Relaxed structures: amorphous SiO2/HfO2 with an oxide layer of 75% B and 25% Th

Each slab has the added oxide between SiO2 below and HfO2 above. Learned potentials melted, quenched and relaxed it. DFT then relaxed only its middle, for up to 12 steps.

A slab (B6Hf24O109Si24Th2), relaxed in r2SCAN:
165
Lattice="10.5 0 0 0 10.5 0 0 0 29" pbc="T T F"
O 5.556 5.339 5.291
O 2.915 6.08 5.318
O 3.831 10.454 5.33
O 4.749 7.971 5.412
O 6.627 9.704 5.434
O 1.243 9.675 5.565
O 7.293 3.114 5.843
Si 4.431 6.442 5.796
O 9.223 9.119 5.833
O 0.517 7.113 5.95
Si 5.069 9.499 5.87
O 1.045 4.351 5.952
Si 2.395 0.167 6.128
O 1.891 1.73 6.183
Si 1.555 5.878 6.207
O 9.864 2.401 6.255
Si 6.113 4.17 6.289
Si 0.204 8.68 6.342
Si 7.862 9.688 6.511
Si 0.844 2.901 6.688
Si 8.362 2.306 6.821
O 4.822 3.277 6.762
O 8.015 0.734 7
O 4.457 6.346 7.41
O 5.171 9.845 7.469
O 6.718 4.893 7.628
O 2.683 10.059 7.615
O 7.599 8.615 7.726
O 1.917 5.953 7.788
O 0.293 8.938 7.949
Si 4.509 2.993 8.341
O 8.348 3.036 8.291
O 0.941 3.118 8.301
O 3.85 1.557 8.54
Si 3.371 5.82 8.473
Si 4.021 10.445 8.451
Si 7.117 3.914 8.872
O 3.652 4.265 8.891
O 5.885 2.933 9.192
Si 7.782 8.636 9.337
Si 0.16 8.759 9.511
O 0.255 7.152 9.709
O 7.777 7.098 9.811
Si 0.641 2.96 9.882
O 3.41 6.613 9.881
O 9.178 9.272 9.863
O 4.031 9.829 9.915
O 6.722 9.535 10.146
O 7.532 4.638 10.256
O 1.18 9.683 10.333
O 9.717 2.323 10.364
O 0.8 4.515 10.376
O 1.704 1.881 10.491
Si 0.431 6.014 10.824
Si 7.931 6.019 10.989
Si 1.405 0.49 11.3
Si 3.181 6.733 11.488
Si 3.997 9.731 11.532
O 9.483 5.881 11.604
Si 6.918 10.011 11.704
O 7.926 0.778 11.797
Si 9.296 1.681 11.829
O 1.562 6.63 11.807
O 3.786 8.167 11.915
O 2.754 0.104 12.115
O 0.076 0.697 12.206
O 5.377 10.32 12.154
O 7.074 6.42 12.284
O 3.791 5.522 12.366
O 7.455 8.77 12.596
O 9.175 2.911 12.837
B 7.138 7.532 13.135
O 1.69 3.97 13.208
Si 3.053 4.73 13.613
Th 10.171 4.525 13.999
O 4.126 3.845 14.415
O 6.945 7.351 14.452
O 2.436 5.873 14.655
O 3.868 7.813 14.86
O 9.941 6.619 15.023
O 8.066 4.436 15.083
B 2.732 7.108 15.145
O 10.179 2.724 15.566
O 7.904 0.75 15.846
B 6.485 0.914 15.834
O 5.566 10.454 15.754
O 6.234 2.284 15.867
O 2.451 0.035 16.038
O 1.867 7.711 16.021
O 10.049 10.035 16.143
Hf 4.019 9.254 16.209
O 2.235 2.875 16.328
Hf 8.308 2.905 16.279
Hf 4.359 3.235 16.295
Th 7.038 6.251 16.343
Hf 10.43 7.963 16.315
Hf 0.995 1.223 16.612
B 8.879 0.142 16.782
O 5.305 4.766 17.117
O 5.582 7.972 17.202
O 8.811 7.291 17.416
O 9.411 1.311 17.585
B 2.024 3.412 17.622
O 4.27 1.787 17.693
O 8.212 4.364 17.657
O 8.232 9.722 17.658
O 2.94 4.358 17.938
O 3.391 8.639 18.09
O 1.003 2.802 18.296
O 0.503 8.223 18.472
O 1.304 0.341 18.639
B 7.245 10.053 18.571
O 6.666 0.733 18.659
O 6.29 6.154 19.115
Hf 4.567 4.768 19.204
Hf 5.218 7.945 19.171
Hf 9.092 8.238 19.218
Hf 2.07 9.197 19.349
O 7.003 8.963 19.394
Hf 4.987 1.546 19.465
Hf 10.228 1.516 19.501
O 6.191 3.437 19.459
Hf 7.784 4.672 19.545
O 3.858 6.607 19.917
O 9.053 3.079 19.992
O 8.861 6.462 20.019
O 3.913 10.18 19.984
O 9.395 10.203 19.98
O 3.782 3.095 20.06
O 5.21 1.366 21.629
O 10.46 1.366 21.631
O 5.211 4.867 21.631
O 10.461 4.866 21.633
O 5.211 8.364 21.632
O 10.464 8.361 21.636
O 2.683 1.374 21.825
O 7.932 1.365 21.823
O 2.682 4.877 21.827
O 7.934 4.869 21.827
O 2.683 8.371 21.826
O 7.935 8.365 21.826
Hf 3.798 3.125 22.113
Hf 9.048 3.117 22.114
Hf 3.801 6.623 22.115
Hf 9.052 6.617 22.119
Hf 3.798 10.122 22.113
Hf 9.049 10.116 22.114
Hf 1.213 1.372 23.215
Hf 6.461 1.365 23.214
Hf 1.213 4.873 23.219
Hf 6.463 4.867 23.216
Hf 1.216 8.37 23.22
Hf 6.464 8.365 23.216
O 2.359 3.124 23.639
O 5.167 3.12 23.587
O 7.608 3.114 23.637
O 10.417 3.122 23.589
O 2.365 6.624 23.646
O 5.171 6.618 23.589
O 7.613 6.618 23.644
O 10.421 6.617 23.594
O 2.359 10.123 23.638
O 5.166 10.12 23.588
O 7.608 10.116 23.638
O 10.417 10.122 23.589

A slab (B6Hf24O109Si24Th2), relaxed in r2SCAN:
165
Lattice="10.5 0 0 0 10.5 0 0 0 29" pbc="T T F"
O 7.792 6.409 5.458
O 9.318 0.576 5.571
O 4.4 3.028 5.648
O 6.5 4.325 5.611
O 5.131 6.697 5.566
O 0.735 9.336 5.595
O 9.634 3.344 5.742
O 1.735 3.892 5.833
O 7.236 1.981 5.896
O 10.344 5.91 5.949
O 2.828 7.731 5.855
Si 6.416 5.857 6.032
Si 8.843 1.992 6.231
Si 5.953 2.95 6.213
O 9.013 8.357 6.211
Si 9.833 9.723 6.308
Si 0.259 4.372 6.352
Si 9.035 6.769 6.413
Si 2.049 9.017 6.453
Si 3.193 3.701 6.561
O 2.794 10.474 6.56
Si 3.943 6.858 6.668
O 3.531 5.275 7.042
O 3.059 2.506 7.683
O 6.294 5.914 7.662
O 9.304 1.963 7.8
O 5.747 2.725 7.802
Si 2.815 0.906 7.913
O 4.352 7.884 7.905
O 1.593 8.544 7.935
O 9.842 10.011 7.908
O 0.318 4.396 7.98
O 8.743 6.346 7.986
Si 10.226 0.905 8.634
O 1.346 0.961 8.604
O 3.918 0.04 8.798
Si 7.461 5.685 8.764
O 7.516 4.09 9.081
Si 4.334 8.965 9.11
Si 6.239 3.088 9.293
Si 0.658 4.936 9.477
O 1.197 6.498 9.507
Si 1.542 8.075 9.496
O 5.813 8.876 9.728
O 7.18 6.621 10.048
O 9.685 0.702 10.107
O 1.769 3.947 10.123
O 5.063 3.875 10.094
O 3.054 8.502 10.083
O 6.588 1.76 10.156
O 9.848 4.801 10.437
O 0.542 8.951 10.465
Si 6.945 8.116 10.636
O 8.363 8.924 10.614
Si 9.687 9.789 10.912
O 4.987 0.147 11.659
Si 6.116 1.299 11.667
Si 2.028 3.507 11.689
Si 4.931 3.99 11.726
O 2.19 1.9 11.85
O 9.213 2.61 11.931
Si 9.714 4.15 11.944
O 3.397 4.276 12.138
O 6.38 8.097 12.12
O 5.968 5.115 12.207
Th 2.956 10.328 12.293
O 5.386 2.571 12.358
O 9.817 10.414 12.415
O 7.403 0.847 12.527
O 0.749 4.115 12.524
O 8.644 5.062 12.735
Si 8.942 1.285 12.846
O 2.513 8.284 12.846
Si 7.135 5.212 13.353
B 6.259 7.798 13.455
O 6.936 6.71 13.954
B 2.051 7.873 14.055
O 5.487 8.562 14.252
O 9.276 1.621 14.365
O 6.851 4.053 14.419
O 0.733 7.993 14.387
O 3.124 10.364 14.691
O 2.939 7.453 15.051
B 2.139 0.67 15.267
O 2.39 2.016 15.312
O 0.919 0.155 15.623
Hf 4.457 8.947 15.913
O 2.193 4.258 16.021
B 1.826 2.974 16.129
Hf 0.165 8.681 16.132
O 8.078 5.575 16.206
Hf 9.636 1.375 16.321
Hf 6.862 4.025 16.395
O 8.986 10.023 16.495
Hf 2.764 6.041 16.623
O 9.023 7.699 16.648
O 7.873 2.288 16.828
B 8.155 6.699 16.883
O 0.831 2.571 17.03
O 5.042 4.5 16.971
O 6.019 9.549 16.96
O 1.081 6.972 17.145
O 4.348 7.349 17.123
O 3.264 9.841 17.479
O 4.225 2.107 17.882
O 0.936 9.316 17.919
O 7.322 7.07 17.969
Hf 7.753 9.234 18.001
B 2.094 9.995 18.201
O 9.675 1.16 18.399
O 7.583 4.202 18.405
O 3.092 5.604 18.56
Hf 4.356 3.91 18.785
O 7.096 0.408 18.91
Hf 7.958 2.265 19.012
O 2.103 0.496 19.141
Th 4.768 0.512 19.103
Hf 0.498 7.475 19.144
Hf 0.82 2.133 19.177
Hf 4.366 7.163 19.187
O 9.688 5.992 19.255
Hf 7.743 5.809 19.522
O 9.352 8.616 19.523
O 2.463 3.249 19.643
O 5.604 5.611 19.567
O 5.752 8.64 19.616
O 5.916 2.8 19.704
O 2.521 8.119 19.671
O 9.614 3.19 19.767
O 0.716 1.879 21.304
O 4.213 1.88 21.304
O 7.714 1.881 21.305
O 0.716 7.131 21.296
O 4.217 7.132 21.296
O 7.718 7.132 21.297
O 0.716 4.406 21.494
O 4.213 4.406 21.491
O 7.715 4.408 21.493
O 0.716 9.658 21.493
O 4.221 9.659 21.492
O 7.719 9.661 21.49
Hf 2.464 3.289 21.786
Hf 5.963 3.292 21.783
Hf 9.464 3.292 21.785
Hf 2.468 8.543 21.776
Hf 5.969 8.543 21.777
Hf 9.466 8.543 21.779
Hf 0.717 0.626 22.887
Hf 4.218 0.627 22.886
Hf 7.718 0.627 22.887
Hf 0.717 5.879 22.881
Hf 4.215 5.879 22.879
Hf 7.716 5.88 22.881
O 2.465 7.172 23.249
O 2.464 1.92 23.262
O 5.961 1.924 23.259
O 9.468 1.922 23.259
O 2.466 4.73 23.311
O 5.964 4.734 23.305
O 9.465 4.732 23.308
O 5.966 7.175 23.251
O 9.469 7.173 23.253
O 2.469 9.977 23.306
O 5.971 9.98 23.308
O 9.464 9.978 23.311

A slab (B6Hf24O109Si24Th2), relaxed in r2SCAN:
165
Lattice="10.5 0 0 0 10.5 0 0 0 29" pbc="T T F"
O 3.676 7.601 5.255
O 3.082 10.198 5.388
O 2.661 4.949 5.545
O 5.307 5.463 5.47
O 2.122 2.226 5.551
O 0.123 4.007 5.746
O 5.762 9.239 5.761
Si 3.829 6.07 5.852
Si 4.127 9.036 5.934
O 0.396 0.261 5.979
O 7.866 4.524 6.003
O 7.292 7.121 5.995
Si 1.979 0.696 6.127
O 8.884 2.026 6.104
Si 1.704 3.715 6.108
O 8.358 9.813 6.058
Si 9.169 3.607 6.429
Si 6.698 5.622 6.351
Si 7.172 8.71 6.427
Si 9.377 0.523 6.557
O 3.804 6.419 7.434
O 4.008 9.13 7.55
O 2.336 0.606 7.722
O 1.901 3.538 7.71
O 6.119 5.39 7.902
O 9.402 3.874 8.014
O 7.287 8.563 8.061
O 9.405 0.626 8.184
O 8.967 6.445 8.297
Si 3.455 10.267 8.546
Si 4.685 5.792 8.626
Si 9.754 5.168 8.919
O 0.86 5.498 8.971
Si 8.414 7.812 8.972
O 4.608 0.813 9.068
Si 2.016 4.338 9.097
O 3.578 4.788 9.313
Si 8.804 0.069 9.556
O 7.21 0.29 9.567
O 9.308 8.991 9.596
O 2.702 9.457 9.731
Si 5.806 0.792 10.199
O 7.429 7.255 10.169
O 1.579 3.323 10.269
O 9.348 5.06 10.492
Si 5.983 6.618 10.495
O 6 2.34 10.634
O 9.432 0.888 10.785
O 6.13 5.045 10.882
O 2.783 1.067 11.133
Si 2.378 9.995 11.225
O 5.47 10.251 11.4
Si 2.069 2.461 11.539
Si 6.397 3.592 11.584
O 5.25 7.566 11.568
O 0.845 9.909 11.726
O 7.953 3.552 12.013
Si 10.355 0.65 12.08
Si 9.004 4.803 12.07
O 3.259 9.141 12.246
O 3.182 3.349 12.267
Si 4.876 8.999 12.274
O 0.757 1.972 12.392
O 8.227 6.066 12.812
O 5.465 3.513 12.881
O 10.259 4.511 13.046
B 4.232 2.934 13.063
O 9.399 0.306 13.326
O 5.296 8.969 13.802
O 4.079 2.018 14.013
Si 8.062 6.179 14.444
O 6.715 1.027 14.611
O 2.621 4.754 14.636
B 9.479 10.24 14.552
O 7.683 4.665 14.979
O 6.951 7.192 14.951
Th 0.489 4.64 15.124
O 5.313 4.878 15.188
O 9.503 6.489 15.158
O 8.343 9.82 15.212
O 0.158 9.995 15.195
B 7.112 10.452 15.273
B 6.49 4.19 15.441
Hf 5.392 8.163 15.634
Hf 4.997 1.423 15.707
Si 3.804 4.58 15.716
O 3.436 7.813 15.824
O 3.34 0.306 15.913
O 0.364 2.539 16.122
O 6.455 3.067 16.214
O 6.137 9.954 16.19
Hf 1.499 0.664 16.258
O 3.683 3.098 16.367
O 1.37 6.695 16.405
B 2.736 6.803 16.367
O 3.492 5.709 16.856
Th 10.034 8.139 17.058
O 1.192 9.735 17.648
O 5.691 7.372 17.659
O 8.104 6.9 17.789
O 5.127 1.558 17.876
O 8.745 4.226 17.922
O 8.681 9.549 17.937
O 1.808 1.649 18.029
O 8.607 1.733 17.965
O 1.567 4.191 18.059
Hf 10.369 2.876 18.247
Hf 6.935 2.949 18.297
O 5.179 4.225 18.347
B 6.86 7.138 18.293
Hf 3.421 2.996 18.446
O 10.426 6.707 18.98
Hf 8.682 5.574 19.435
O 3.147 6.818 19.373
Hf 1.593 0.159 19.502
Hf 8.634 0.283 19.463
Hf 1.558 5.632 19.493
Hf 4.837 5.845 19.471
Hf 5.095 0.327 19.562
O 6.767 6.724 19.637
O 10.432 1.498 19.691
O 6.839 1.54 19.788
O 3.486 1.609 19.89
O 3.42 9.603 19.892
O 6.799 9.601 19.937
O 7.144 4.181 19.959
O 10.329 4.284 19.978
O 3.312 4.351 20.005
O 10.401 9.535 20.018
O 1.622 0.205 21.614
O 5.122 0.208 21.608
O 8.613 0.207 21.61
O 1.624 5.457 21.618
O 5.127 5.46 21.62
O 8.616 5.458 21.622
O 1.627 2.928 21.807
O 5.124 2.931 21.812
O 8.622 2.931 21.81
O 1.626 8.178 21.809
O 5.128 8.177 21.813
O 8.624 8.177 21.81
Hf 3.375 4.044 22.101
Hf 6.873 4.048 22.104
Hf 10.375 4.045 22.099
Hf 3.377 9.292 22.093
Hf 6.875 9.294 22.094
Hf 10.374 9.293 22.095
Hf 1.625 1.455 23.197
Hf 5.123 1.454 23.197
Hf 8.621 1.457 23.196
Hf 1.626 6.707 23.201
Hf 5.127 6.707 23.206
Hf 8.624 6.708 23.206
O 3.377 0.158 23.567
O 6.87 0.161 23.568
O 10.367 0.16 23.566
O 3.372 2.6 23.626
O 6.873 2.603 23.626
O 10.376 2.601 23.619
O 3.375 5.41 23.576
O 6.872 5.411 23.584
O 10.376 5.41 23.573
O 3.376 7.852 23.624
O 6.878 7.855 23.628
O 10.375 7.853 23.624

A slab (B6Hf24O109Si24Th2), relaxed in r2SCAN:
165
Lattice="10.5 0 0 0 10.5 0 0 0 29" pbc="T T F"
O 2.317 4.683 5.241
O 4.77 3.497 5.434
O 10.159 4.002 5.404
O 4.715 6.122 5.512
O 7.372 3.883 5.793
Si 3.841 4.795 5.833
O 1.594 2.268 6.015
Si 1.159 3.825 6.03
O 6.919 7.622 6.045
O 6.469 1.469 6.267
Si 6.066 3.047 6.318
O 2.811 0.039 6.387
Si 8.874 3.632 6.355
O 8.157 9.908 6.388
Si 5.41 7.195 6.522
O 8.982 2.022 6.649
O 4.389 8.449 6.59
O 9.612 7.793 6.802
Si 7.846 0.887 6.944
Si 8.081 8.376 6.929
Si 2.26 1.358 7.164
Si 3.17 9.232 7.281
O 3.602 4.779 7.433
O 1.856 8.238 7.447
O 1.033 4.197 7.616
O 8.996 4.578 7.678
O 5.712 3.369 7.89
Si 0.318 7.854 7.923
O 3.384 2.216 7.976
O 5.585 6.609 8.037
O 1.217 0.791 8.266
Si 4.162 3.597 8.375
O 7.768 0.681 8.53
Si 10.361 4.846 8.53
O 7.567 8.204 8.489
O 0.245 6.421 8.696
O 3.718 9.927 8.657
O 10.392 9.069 8.899
Si 6.376 7.411 9.185
Si 0.453 0.029 9.476
O 4.179 3.88 9.943
O 10.153 3.974 9.873
Si 7.189 1.015 10.011
O 9.997 1.25 10.008
O 5.463 8.475 9.963
Si 4.606 9.836 10.017
O 5.599 0.645 10.055
O 7.739 2.557 10.13
O 7.036 6.395 10.215
Si 9.34 2.68 10.416
O 1.269 10.088 10.8
O 7.81 0.239 11.334
O 3.718 9.659 11.362
Si 4.377 3.52 11.511
Si 6.969 6.519 11.81
O 3.583 2.148 11.851
O 9.317 2.883 12.039
Si 2.239 9.757 12.043
O 5.828 3.558 12.164
O 5.39 6.425 12.205
O 3.47 4.652 12.315
O 7.922 5.408 12.389
O 7.413 7.984 12.385
O 1.114 2.661 12.565
Si 8.055 0.314 12.935
O 1.764 8.45 12.894
B 10.325 2.712 12.97
Si 2.513 1.994 13.053
O 2.27 0.409 13.169
Si 4.369 5.664 13.163
O 9.504 0.168 13.568
O 7.266 1.573 13.642
B 6.926 8.401 13.585
Th 7.473 3.883 13.792
O 7.027 9.773 13.802
O 3.354 6.735 13.872
O 9.866 2.678 14.226
O 0.58 6.496 14.24
Si 1.882 7.454 14.166
O 3.008 2.587 14.475
O 5.138 5.04 14.484
O 6.354 7.659 14.531
O 9.064 5.258 14.859
B 10.336 5.611 15.025
Hf 6.492 0.726 15.44
Hf 10.052 1.012 15.473
O 5.904 2.64 15.545
O 1.062 10.252 15.621
O 2.262 7.949 15.691
Hf 4.104 3.527 15.795
O 4.806 9.825 15.754
Th 4.742 7.222 15.961
O 0.537 5.009 16.103
O 8.234 0.591 16.182
O 3.37 5.369 16.419
O 10.443 2.641 16.602
B 10.279 3.955 16.754
B 4.541 10.36 16.982
O 6.312 6.295 17.2
Hf 1.602 9.331 17.216
O 5.633 0.529 17.524
O 3.696 2.857 17.564
O 9.337 4.426 17.682
Hf 2.034 5.94 17.8
O 3.436 10.25 17.778
O 0.203 0.079 17.944
O 0.637 7.511 17.919
O 3.468 7.531 18.116
O 1.331 4.074 18.25
O 7.025 3.351 18.541
Hf 7.377 5.263 18.463
B 7.567 2.338 19.255
O 3.426 5.293 19.324
O 8.936 2.144 19.444
Hf 2.931 3.283 19.353
Hf 5.022 0.405 19.499
Hf 10.268 3.949 19.501
O 8.865 9.031 19.481
O 8.903 5.789 19.643
Hf 9.923 0.148 19.688
Hf 10.099 7.469 19.697
Hf 4.447 7.03 19.839
O 6.68 1.509 19.907
O 6.095 5.847 19.943
O 5.263 8.943 19.944
O 1.089 2.309 20.015
O 0.89 5.707 20.03
O 4.003 1.874 20.139
O 0.889 9.116 20.079
O 2.692 0.31 21.632
O 7.944 0.303 21.64
O 2.69 3.811 21.636
O 7.941 3.809 21.639
O 2.686 7.319 21.634
O 7.938 7.308 21.638
O 0.167 0.311 21.827
O 5.418 0.309 21.832
O 0.165 3.812 21.828
O 5.418 3.81 21.833
O 0.162 7.312 21.827
O 5.413 7.31 21.83
Hf 1.283 2.061 22.117
Hf 6.533 2.059 22.125
Hf 1.279 5.563 22.118
Hf 6.53 5.562 22.124
Hf 1.282 9.062 22.116
Hf 6.531 9.06 22.123
Hf 3.946 0.308 23.217
Hf 9.201 0.307 23.219
Hf 3.946 3.809 23.22
Hf 9.198 3.809 23.221
Hf 3.943 7.311 23.218
Hf 9.196 7.31 23.22
O 2.654 2.062 23.589
O 5.094 2.059 23.646
O 7.907 2.062 23.595
O 10.347 2.058 23.64
O 2.651 5.565 23.589
O 5.091 5.56 23.646
O 7.904 5.562 23.594
O 10.344 5.561 23.643
O 2.653 9.066 23.59
O 5.094 9.058 23.645
O 7.904 9.059 23.596
O 10.346 9.06 23.643

A slab (B6Hf24O109Si24Th2), relaxed in r2SCAN:
165
Lattice="10.5 0 0 0 10.5 0 0 0 29" pbc="T T F"
O 1.498 8.148 5.223
O 9.318 9.075 5.325
O 4.139 8.991 5.353
O 3.448 6.298 5.643
O 6.758 9.815 5.593
Si 2.994 7.885 5.826
Si 0.307 8.926 6.014
O 0.81 10.486 6.118
Si 5.265 9.789 6.279
Si 8.231 9.89 6.251
O 5.073 0.924 6.454
O 8.931 0.849 6.643
O 4.364 3.748 6.684
O 0.397 2.699 6.896
Si 3.603 5.219 6.904
Si 0.012 1.104 7.006
Si 4.455 2.186 7.291
O 2.082 4.79 7.335
O 2.825 8.132 7.434
O 10.45 8.149 7.433
O 2.952 1.601 7.489
O 5.263 8.869 7.657
O 8.076 9.159 7.684
Si 1.056 3.74 8.004
O 4.382 6.175 8.012
O 8.307 6.559 8.104
Si 4.171 7.804 8.292
Si 9.045 8.014 8.262
O 0.596 0.721 8.504
O 5.297 2.321 8.69
Si 2.056 1.378 8.822
O 6.665 4.502 8.805
O 10.365 4.466 8.811
O 1.808 2.934 9.213
Si 7.635 5.754 9.39
O 7.772 2.045 9.467
Si 6.486 3.026 9.47
O 3.446 7.841 9.8
O 9.228 8.331 9.838
O 2.843 0.546 9.944
B 8.043 0.825 10.016
O 0.967 6.454 10.203
O 7.253 10.188 10.179
Si 10.451 5.14 10.28
O 8.854 5.411 10.45
O 6.703 6.698 10.374
O 9.291 0.512 10.528
Si 2.015 7.663 10.634
O 1.321 9.138 10.79
Si 8.664 9.499 10.821
O 6.066 3.247 11.003
Si 1.997 0.055 11.246
O 0.433 4.058 11.402
O 0.993 1.293 11.591
O 2.865 2.996 11.875
O 4.665 6.231 11.872
Si 6.258 6.57 11.952
Si 1.213 2.82 12.118
O 2.338 7.3 12.193
O 8.743 9.021 12.343
Si 6.356 3.683 12.509
O 2.943 10.308 12.524
B 3.6 3.84 12.589
O 6.892 5.204 12.609
O 6.701 0.434 12.852
Si 3.465 6.45 12.913
O 6.435 7.833 12.931
O 4.837 3.602 13.16
O 2.934 4.909 13.206
B 7.591 1.339 13.262
O 7.391 2.718 13.273
O 0.89 2.798 13.709
O 8.791 0.869 13.807
Hf 7.453 9.294 13.848
Si 3.082 0.002 14.121
O 3.927 6.992 14.338
O 3.407 1.492 14.569
O 4.1 9.373 14.646
O 1.552 10.216 14.785
B 4.378 8.09 15.021
Th 10.306 1.513 15.271
Th 3.233 3.551 15.413
O 6.798 0.248 15.486
O 8.159 8.166 15.479
B 0.962 9.219 15.583
O 1.921 5.366 15.812
O 1.613 8.046 15.752
O 5.152 7.858 16.102
O 10.26 9.589 16.104
Si 6.764 1.633 16.229
O 8.241 2.446 16.212
O 5.454 2.659 16.244
O 1.486 2.638 16.354
Si 1.579 6.674 16.655
Hf 8.909 8.191 17.218
O 0.044 6.66 17.325
O 3.522 4.241 17.846
O 2.745 6.822 17.821
O 6.785 1.449 17.912
O 10.242 1.508 17.877
O 3.642 9.662 17.94
Hf 5.131 8.424 17.968
O 7.07 9.124 18.025
O 3.335 1.839 18.12
O 10.251 4.059 18.085
O 6.863 4.108 18.16
Hf 8.582 2.899 18.281
Hf 1.511 2.839 18.363
Hf 5.104 2.88 18.389
O 0.006 8.965 18.576
O 8.396 6.671 18.752
O 5.2 6.707 19.072
Hf 3.343 5.617 19.32
Hf 10.188 5.668 19.292
B 0.971 8.396 19.387
Hf 3.424 0.345 19.494
Hf 6.847 5.538 19.532
Hf 6.905 0.123 19.553
Hf 10.238 0.322 19.57
O 1.113 7.102 19.747
O 1.5 1.429 19.785
O 5.176 1.473 19.816
O 8.544 1.57 19.767
O 1.646 4.431 19.802
O 5.034 4.32 19.972
O 8.605 4.39 20.009
O 1.696 9.408 20.015
O 5.183 9.453 19.98
O 8.597 9.588 20.093
O 3.337 0.221 21.649
O 10.354 5.478 21.65
O 6.857 0.223 21.654
O 10.352 0.229 21.655
O 3.354 5.474 21.653
O 6.835 5.477 21.655
O 3.347 2.945 21.836
O 6.842 2.951 21.842
O 3.351 8.197 21.844
O 10.352 8.201 21.842
O 10.348 2.955 21.852
O 6.854 8.201 21.852
Hf 1.6 4.068 22.133
Hf 5.093 4.07 22.137
Hf 8.595 4.066 22.135
Hf 1.601 9.319 22.135
Hf 5.1 9.312 22.134
Hf 8.604 9.32 22.141
Hf 3.344 1.481 23.231
Hf 6.845 1.484 23.233
Hf 10.349 1.482 23.238
Hf 3.35 6.73 23.237
Hf 6.849 6.73 23.239
Hf 10.352 6.734 23.233
O 1.596 0.19 23.61
O 5.095 0.19 23.597
O 8.602 0.192 23.612
O 1.602 5.441 23.605
O 5.095 5.438 23.615
O 8.598 5.441 23.601
O 1.602 2.633 23.661
O 5.092 2.631 23.661
O 8.591 2.631 23.66
O 1.6 7.883 23.663
O 5.099 7.88 23.664
O 8.605 7.88 23.664

A slab (B6Hf24O109Si24Th2), relaxed in r2SCAN:
165
Lattice="10.5 0 0 0 10.5 0 0 0 29" pbc="T T F"
O 9.98 6.447 5.221
O 8.835 9.25 5.242
O 8.344 1.584 5.649
O 1.002 4.284 5.568
Si 9.176 7.733 5.86
O 4.013 0.08 6.023
O 3.7 4.014 5.985
O 8.813 4.104 5.963
O 5.351 8.254 6.016
O 2.123 1.965 6.088
Si 10.143 5.045 6.062
O 7.734 7.048 6.052
Si 8.335 0.041 6.171
O 6.27 3.27 6.233
Si 2.203 3.553 6.393
O 1.362 9.98 6.447
Si 7.845 2.907 6.484
O 6.756 10.362 6.51
O 5.545 5.747 6.603
Si 5.262 9.753 6.639
Si 2.582 0.539 6.676
Si 6.294 7.138 6.733
Si 5.084 4.227 6.801
O 10.095 8.07 7.157
O 9.394 0.018 7.426
Si 0.196 9.522 7.512
O 10.331 5.324 7.664
O 1.98 3.914 7.981
O 7.871 2.614 8.099
O 4.989 9.603 8.226
O 2.798 0.661 8.275
O 6.611 7.559 8.28
O 4.756 4.007 8.371
Si 0.583 4.335 8.711
O 3.404 6.381 8.738
O 10.26 2.956 8.884
O 0.914 9.46 8.961
Si 3.832 5.019 9.243
Si 5.892 8.671 9.235
Si 8.958 2.124 9.268
B 0.375 0.087 9.741
O 9.596 0.65 9.727
Si 2.847 0.624 9.894
O 0.906 5.13 10.042
O 6.925 9.68 10.046
O 3.54 1.991 10.346
O 5.079 7.92 10.425
O 1.317 0.712 10.476
O 8.228 2.752 10.547
O 3.565 9.939 10.688
O 3.778 4.476 10.766
Si 4.13 3.011 11.412
B 0.848 5.086 11.394
O 5.722 2.838 11.454
Si 4.373 8.849 11.573
Si 7.087 9.899 11.667
Si 7.248 2.492 11.773
O 0.084 4.06 11.962
O 7.413 0.926 12.155
O 1.486 5.941 12.171
O 8.289 8.927 12.166
O 5.645 9.559 12.342
O 3.464 8.145 12.672
O 3.524 2.797 12.908
O 7.679 3.595 12.894
O 8.214 6.358 12.857
Si 8.774 7.86 13.279
Si 0.044 3.746 13.519
O 10.328 7.764 13.589
O 10.274 2.165 13.712
Si 7.891 5 13.652
Th 1.984 7.106 13.939
O 3.83 5.143 14.289
O 9.381 4.591 14.383
O 1.308 4.169 14.483
O 6.592 5.293 14.545
O 7.906 8.326 14.62
Hf 3.188 3.267 14.782
O 1.907 1.339 15.093
Si 0.286 1.563 15.113
Si 5.14 5.409 15.232
O 1.968 8.954 15.282
O 9.957 0.207 15.397
O 4.422 1.546 15.662
B 8.113 8.469 15.917
O 4.812 6.779 15.97
O 5.038 4.014 16.122
O 4.946 9.825 16.105
Hf 2.948 10.314 16.098
B 5.28 0.627 16.262
O 0.076 2.64 16.317
O 8.704 5.97 16.349
O 1.249 6.398 16.291
Hf 10.339 4.97 16.393
O 9.378 8.747 16.533
B 9.898 10.034 16.578
O 2.672 3.386 16.949
O 7.17 8.303 16.907
O 6.047 1.132 17.286
O 10.337 0.098 17.743
Hf 4.632 2.842 17.67
O 2.977 8.957 17.788
O 2.945 1.07 17.878
Th 5.057 7.812 17.898
O 6.574 5.977 18.046
Hf 1.237 2.553 18.113
Hf 8.351 6.959 18.053
O 10.28 6.302 18.181
Hf 1.506 7.486 18.16
O 10.122 3.815 18.306
O 3.055 6.264 18.374
O 6.391 3.094 18.815
B 3.038 5.003 18.924
O 4.249 4.356 19.026
O 1.863 4.332 19.244
O 8.812 8.594 19.234
O 5.106 9.821 19.239
Hf 6.41 0.967 19.321
O 1.321 9.316 19.535
Hf 3.077 10.446 19.564
Hf 6.275 5.008 19.717
Hf 9.946 10.068 19.733
Hf 10.406 5.119 19.817
O 8.347 1.002 19.926
O 1.326 1.466 19.879
O 4.604 1.643 19.926
O 8.351 5.723 19.876
O 1.151 6.743 20.031
O 5.123 6.714 19.984
O 3.081 3.27 21.564
O 6.586 3.274 21.566
O 10.083 3.271 21.56
O 3.096 8.524 21.571
O 6.592 8.525 21.576
O 10.087 8.521 21.573
O 3.087 0.748 21.761
O 10.088 0.747 21.755
O 6.588 0.751 21.767
O 3.087 6 21.758
O 6.587 6.001 21.766
O 10.088 6 21.759
Hf 1.336 1.865 22.045
Hf 8.339 1.866 22.048
Hf 4.836 1.866 22.052
Hf 1.338 7.116 22.053
Hf 4.839 7.117 22.058
Hf 8.339 7.12 22.058
Hf 3.084 4.53 23.145
Hf 6.586 4.531 23.15
Hf 10.085 4.529 23.143
Hf 3.089 9.782 23.152
Hf 6.589 9.783 23.157
Hf 10.089 9.784 23.151
O 1.334 3.241 23.514
O 4.835 3.24 23.519
O 8.336 3.242 23.517
O 1.341 8.492 23.522
O 4.839 8.493 23.527
O 8.339 8.493 23.53
O 1.336 0.434 23.576
O 4.836 0.433 23.581
O 8.342 0.434 23.578
O 1.336 5.68 23.574
O 4.833 5.68 23.581
O 8.338 5.681 23.578
